Relaxed point defects in GaInO3 (C2/m)

Each is one defect in a periodic cell, named by the atoms that it adds and removes. Nearby atoms may have rearranged, and its site needn't be the most stable one. Unless it was free, the lattice is the bulk crystal's, which may come from another functional.

O in place of one Ga atom (Ga17In18O55, charge +3), loosely relaxed in r2SCAN:
90
Lattice="0 9.6787 0 7.7635 4.8393 -5.8448 -11.7099 0 -5.959" pbc="T T T"
Ga -5.385 8.029 -10.557
Ga -5.428 4.911 -10.465
Ga -5.499 11.125 -10.546
O -4.465 9.626 -10.282
O -4.46 6.451 -10.174
In -2.296 6.436 -9.984
In -2.312 9.658 -10.002
In -2.182 12.89 -9.965
O -4.548 12.768 -9.746
O -0.168 6.47 -9.253
O -0.19 9.684 -9.255
O -6.827 11.211 -9.292
O -6.781 4.847 -9.24
O -6.721 8.015 -9.246
O -0.133 12.886 -9.232
O -2.36 4.826 -8.549
O -2.4 8.05 -8.458
O -2.368 11.259 -8.493
O -4.771 3.004 -8.264
In -6.965 3.205 -7.798
In -6.969 6.437 -7.762
In -6.818 9.647 -7.76
In -0.339 4.847 -7.705
In -0.284 8.065 -7.742
In -0.295 11.278 -7.698
O 1.825 8.066 -7.397
O -4.646 9.63 -7.414
O 1.832 11.297 -7.4
O 1.773 4.854 -7.339
Ga -3.751 11.261 -7.286
O -4.521 6.403 -7.189
Ga 2.7 6.448 -7.078
Ga -3.555 8.187 -7.056
Ga 2.711 9.679 -7.107
Ga 2.687 12.932 -7.062
O -3.881 5.198 -6.95
O -7.04 1.616 -6.472
O -7.099 4.82 -6.469
O -0.72 3.221 -6.425
O -0.752 6.469 -6.415
O -7.099 8.035 -6.442
O 5.804 8.054 -6.359
O -0.735 9.66 -6.422
O 5.927 4.792 -6.265
O 5.853 11.301 -6.342
O -3.27 5.126 -5.765
O -9.769 9.646 -5.455
O -3.396 11.426 -5.505
O -9.722 3.203 -5.442
O -9.791 6.458 -5.445
O 3.257 9.668 -5.369
O 3.252 6.446 -5.34
O -3.178 8.113 -5.301
O 3.218 12.898 -5.323
Ga -6.592 1.633 -4.702
Ga -0.19 3.225 -4.677
Ga -6.633 4.853 -4.705
Ga -0.202 6.47 -4.667
Ga -6.573 8.085 -4.694
Ga -0.196 9.669 -4.667
O -5.675 3.269 -4.495
O -5.668 6.449 -4.485
O 0.685 4.85 -4.398
O 0.721 8.066 -4.395
O -5.689 9.698 -4.436
O 0.704 11.287 -4.413
In 2.795 4.837 -4.063
In 2.855 8.065 -4.057
In -3.593 9.764 -4.087
In 2.808 11.262 -4.055
In -3.628 3.21 -4.029
In -3.638 6.578 -3.942
O -1.562 3.247 -3.396
O -1.545 6.441 -3.349
O -1.517 9.712 -3.333
O -3.732 4.856 -2.64
O -3.713 1.617 -2.543
O 2.706 3.218 -2.538
O 2.701 6.441 -2.535
O -3.715 8.149 -2.497
O 2.75 9.646 -2.52
In -1.61 1.595 -1.793
In -1.598 4.828 -1.829
In -1.617 8.077 -1.821
O 0.496 1.602 -1.477
O 0.493 4.82 -1.474
O 0.473 8.056 -1.46
Ga 1.393 3.212 -1.215
Ga 1.369 6.444 -1.234
Ga 1.395 9.663 -1.246
